Relaxed crystal structures

CoPdZrO6 (P312), relaxed in r2SCAN+U:
{"group": "P312", "cell": {"a": 4.949, "c": 4.533}, "sites": [["Zr", "1a", 0, 0, 0], ["Co", "1d", "1/3", "2/3", 0.5], ["Pd", "1f", "2/3", "1/3", 0.5], ["O", "6l", 0.3386, -0.0172, 0.2703]]}

CoPdZrO6 (P21/c), relaxed in r2SCAN+U:
{"group": "P2_1/n", "cell": {"a": 5.252, "b": 5.112, "c": 13.617, "beta": 89.78}, "sites": [["Zr", "4e", 0.2116, 0.246, -0.0006], ["Co", "4e", 0.344, 0.8322, 0.1707], ["Pd", "4e", 0.6388, 0.3396, 0.1714], ["O", "4e", 0.4183, 0.5508, 0.0845], ["O", "4e", 0.5589, 1.0331, 0.0881], ["O", "4e", 0.0849, 0.9423, 0.0874], ["O", "4e", 0.9154, 0.4437, 0.0821], ["O", "4e", 0.1441, 0.6608, 0.2553], ["O", "4e", 0.8704, 0.1875, 0.2671]]}

CoPdZrO6 (P42nm), relaxed in r2SCAN+U:
{"group": "P4_2nm", "cell": {"a": 4.59, "c": 9.171}, "sites": [["Co", "2a", 0, 0, 0], ["Pd", "2a", 0, 0, 0.3372], ["Zr", "2a", 0, 0, 0.6664], ["O", "4c", 0.2859, 0.2859, 1.0011], ["O", "4c", 0.3071, 0.3071, 0.3431], ["O", "4c", 0.3192, 0.3192, 0.6609]]}

CoPdZrO6 (P2/c), relaxed in r2SCAN+U:
{"group": "P2/c", "cell": {"a": 4.667, "b": 8.485, "c": 5.132, "beta": 91.69}, "sites": [["Zr", "2e", 0, 0.1105, 0.25], ["Pd", "2f", 0.5, 0.2431, 0.75], ["Co", "2f", 0.5, 0.4181, 0.25], ["O", "4g", 0.2361, 0.079, 0.5881], ["O", "4g", 0.2865, 0.2663, 0.0786], ["O", "4g", 0.2964, 0.4204, 0.5743]]}

CoPdTiO6 (P2/c), relaxed in r2SCAN+U:
{"group": "P2/c", "cell": {"a": 4.441, "b": 8.328, "c": 5.011, "beta": 89.87}, "sites": [["Ti", "2e", 0, 0.0961, 0.25], ["Pd", "2f", 0.5, 0.2385, 0.75], ["Co", "2f", 0.5, 0.4147, 0.25], ["O", "4g", 0.23, 0.0751, 0.5726], ["O", "4g", 0.2685, 0.2599, 0.0892], ["O", "4g", 0.2877, 0.4187, 0.5814]]}

CoPdTiO6 (P312), relaxed in r2SCAN+U:
{"group": "P312", "cell": {"a": 4.876, "c": 4.273}, "sites": [["Ti", "1a", 0, 0, 0], ["Co", "1d", "1/3", "2/3", 0.5], ["Pd", "1f", "2/3", "1/3", 0.5], ["O", "6l", 0.329, -0.0167, 0.2575]]}

CoPdZrO6 (Pca21), relaxed in r2SCAN+U:
{"group": "Pca2_1", "cell": {"a": 5.335, "b": 27.273, "c": 5.005}, "sites": [["Zr", "4a", 0.0275, 0.0494, 0.25], ["Zr", "4a", 0.5275, 0.1394, 0.2509], ["Pd", "4a", 0.0927, 0.2318, 0.1821], ["Pd", "4a", 0.6016, 0.3152, 0.1828], ["Co", "4a", 0.113, 0.3931, 0.1847], ["Co", "4a", 0.6141, 0.4644, 0.1766], ["O", "4a", 0.3567, 0.0103, 0.0911], ["O", "4a", 0.7166, 0.0903, 0.0001], ["O", "4a", 0.2107, 0.0972, -0.0067], ["O", "4a", 0.8505, 0.1796, 0.0673], ["O", "4a", 0.3374, 0.1895, -0.0057], ["O", "4a", 0.3505, 0.2733, 0.3589], ["O", "4a", 0.8407, 0.2716, 0.373], ["O", "4a", 0.864, 0.3557, 0.0122], ["O", "4a", 0.3487, 0.3565, 0.0006], ["O", "4a", 0.3637, 0.4284, 0.354], ["O", "4a", 0.8657, 0.4295, 0.3493], ["O", "4a", 0.8587, 0.5006, 0.0005]]}

CoO2 (Pbcn), relaxed in r2SCAN+U:
{"group": "Pbcn", "cell": {"a": 3.988, "b": 5.282, "c": 4.797}, "sites": [["Co", "4c", 0, 0.1386, 0.25], ["O", "8d", 0.2508, 0.3896, 0.4233]]}

CoPdZrO6 (P21), relaxed in r2SCAN+U:
{"group": "P2_1", "cell": {"a": 27.036, "b": 5.023, "c": 5.379, "beta": 90.28}, "sites": [["Zr", "2a", 0.0496, 0.2533, 0.0263], ["Zr", "2a", 0.0492, 0.7485, 0.4744], ["Zr", "2a", 0.1404, 0.25, 0.5261], ["Zr", "2a", 0.1414, 0.7623, 0.9712], ["Co", "2a", 0.2298, 0.1839, 0.0915], ["Pd", "2a", 0.23, 0.6825, 0.3885], ["Co", "2a", 0.3068, 0.184, 0.5996], ["Pd", "2a", 0.3075, 0.6835, 0.8789], ["Pd", "2a", 0.3838, 0.1821, 0.1125], ["Co", "2a", 0.3839, 0.6812, 0.392], ["Pd", "2a", 0.4614, 0.1835, 0.615], ["Co", "2a", 0.461, 0.6834, 0.8963], ["O", "2a", 0.0088, 0.0796, 0.3502], ["O", "2a", 0.0087, 0.5807, 0.1496], ["O", "2a", 0.092, -0.0016, 0.7098], ["O", "2a", 0.0924, 0.4989, 0.7923], ["O", "2a", 0.0966, 0.9877, 0.2038], ["O", "2a", 0.0962, 0.4861, 0.2998], ["O", "2a", 0.1822, 0.0775, 0.8531], ["O", "2a", 0.1803, 0.5751, 0.637], ["O", "2a", 0.1889, -0.0052, 0.3165], ["O", "2a", 0.1892, 0.4806, 0.1501], ["O", "2a", 0.266, 0.3328, 0.3629], ["O", "2a", 0.2676, 0.8659, 0.125], ["O", "2a", 0.2687, 0.3522, 0.8464], ["O", "2a", 0.2671, 0.8826, 0.6418], ["O", "2a", 0.3459, 0.0162, 0.8401], ["O", "2a", 0.3447, 0.5033, 0.6208], ["O", "2a", 0.3449, -0.0018, 0.3652], ["O", "2a", 0.3445, 0.5086, 0.1537], ["O", "2a", 0.4228, 0.3738, 0.3587], ["O", "2a", 0.4211, 0.8404, 0.1418], ["O", "2a", 0.4222, 0.3752, 0.8589], ["O", "2a", 0.4236, 0.8429, 0.6423], ["O", "2a", 0.4991, 0.002, 0.8736], ["O", "2a", 0.5, 0.5134, 0.6554]]}

CoPdO4 (P2/c), relaxed in r2SCAN+U:
{"group": "P2/c", "cell": {"a": 4.193, "b": 5.444, "c": 4.951, "beta": 90.17}, "sites": [["Co", "2e", 0, 0.1346, 0.25], ["Pd", "2f", 0.5, 0.3534, 0.75], ["O", "4g", 0.2431, 0.3845, 0.4182], ["O", "4g", 0.2387, 0.0998, 0.9293]]}

CoPdZrO6 (Pc), relaxed in r2SCAN+U:
{"group": "Pc", "cell": {"a": 27.344, "b": 5.326, "c": 5.005, "beta": 90}, "sites": [["Zr", "2a", 0.0494, 0.7761, 0.25], ["Zr", "2a", 0.1393, 0.2764, 0.2515], ["Zr", "2a", 0.9511, 0.2747, 0.2509], ["Zr", "2a", 0.8604, 0.7729, 0.2514], ["Pd", "2a", 0.2318, 0.8424, 0.1809], ["Pd", "2a", 0.3153, 0.3499, 0.1831], ["Pd", "2a", 0.4, 0.8493, 0.1812], ["Pd", "2a", 0.4842, 0.3503, 0.1807], ["Co", "2a", 0.5618, 0.8629, 0.1837], ["Co", "2a", 0.633, 0.3646, 0.177], ["Co", "2a", 0.7042, 0.8647, 0.1742], ["Co", "2a", 0.7756, 0.3551, 0.1796], ["O", "2a", 0.0102, 0.1029, 0.0861], ["O", "2a", 0.9911, 0.603, 0.0851], ["O", "2a", 0.091, 0.4661, -0.0008], ["O", "2a", 0.9094, 0.9617, 0.001], ["O", "2a", 0.0976, 0.9604, 0.9958], ["O", "2a", 0.9046, 0.4551, 0.9895], ["O", "2a", 0.18, 0.6001, 0.0659], ["O", "2a", 0.8196, 0.1082, 0.0684], ["O", "2a", 0.1897, 0.0871, 0.9935], ["O", "2a", 0.8138, 0.5824, 0.981], ["O", "2a", 0.2735, 0.0996, 0.3601], ["O", "2a", 0.272, 0.5907, 0.3706], ["O", "2a", 0.3573, 0.5986, 0.0006], ["O", "2a", 0.358, 0.0978, -0.0009], ["O", "2a", 0.442, 0.0965, 0.3624], ["O", "2a", 0.4419, 0.595, 0.366], ["O", "2a", 0.5245, 0.6126, 0.0107], ["O", "2a", 0.5254, 0.0973, -0.0007], ["O", "2a", 0.5971, 0.1137, 0.3528], ["O", "2a", 0.5982, 0.6153, 0.3498], ["O", "2a", 0.6692, 0.6093, 0.0009], ["O", "2a", 0.668, 0.11, -0.001], ["O", "2a", 0.7386, 0.1168, 0.3493], ["O", "2a", 0.7414, 0.6228, 0.3433]]}

Pd2ZrO6 (Pca21), no spin, relaxed in r2SCAN+U:
{"group": "Pca2_1", "cell": {"a": 5.438, "b": 28.156, "c": 5.12}, "sites": [["Zr", "4a", 0.0312, 0.0428, 0.25], ["Zr", "4a", 0.5417, 0.1363, 0.2531], ["Pd", "4a", 0.097, 0.2206, 0.1798], ["Pd", "4a", 0.6045, 0.3003, 0.1839], ["Pd", "4a", 0.1025, 0.38, 0.1828], ["Pd", "4a", 0.6019, 0.46, 0.1831], ["O", "4a", 0.2923, -0.0038, 0.0078], ["O", "4a", 0.6522, 0.0973, -0.0758], ["O", "4a", 0.1494, 0.0817, -0.0773], ["O", "4a", 0.8402, 0.1762, 0.0586], ["O", "4a", 0.3185, 0.1772, -0.0189], ["O", "4a", 0.359, 0.2593, 0.3572], ["O", "4a", 0.85, 0.2599, 0.3684], ["O", "4a", 0.8492, 0.3403, 0.0013], ["O", "4a", 0.3495, 0.34, 0.002], ["O", "4a", 0.3487, 0.4198, 0.3645], ["O", "4a", 0.8496, 0.4204, 0.3635], ["O", "4a", 0.8484, 0.4998, 0.0019]]}

Pd2ZrO6 (P-31m), no spin, relaxed in r2SCAN+U:
{"group": "P-31m", "cell": {"a": 5.092, "c": 4.53}, "sites": [["Pd", "2c", "1/3", "2/3", 0], ["Zr", "1b", 0, 0, 0.5], ["O", "6k", 0.3426, 0, 0.2369]]}

CoPdZrO6 (P312), relaxed in r2SCAN:
{"group": "P312", "cell": {"a": 4.945, "c": 4.53}, "sites": [["Zr", "1a", 0, 0, 0], ["Co", "1d", "1/3", "2/3", 0.5], ["Pd", "1f", "2/3", "1/3", 0.5], ["O", "6l", 0.3383, -0.0182, 0.2706]]}

CoPdZrO6 (P-1), relaxed in r2SCAN+U:
{"group": "P-1", "cell": {"a": 5.314, "b": 5.754, "c": 7.611, "alpha": 68.93, "beta": 81.02, "gamma": 73.86}, "sites": [["Co", "2i", 0.101, 0.4361, 0.33], ["Pd", "2i", 0.0704, 0.9388, 0.3251], ["Zr", "2i", 0.3364, 0.3193, 0.9494], ["O", "2i", 0.0275, 0.68, 0.8354], ["O", "2i", 0.0714, 0.2453, 0.8], ["O", "2i", 0.1933, 0.5834, 0.4906], ["O", "2i", 0.2181, 0.0867, 0.4715], ["O", "2i", 0.3746, 0.9469, 0.1439], ["O", "2i", 0.3971, 0.443, 0.1672]]}
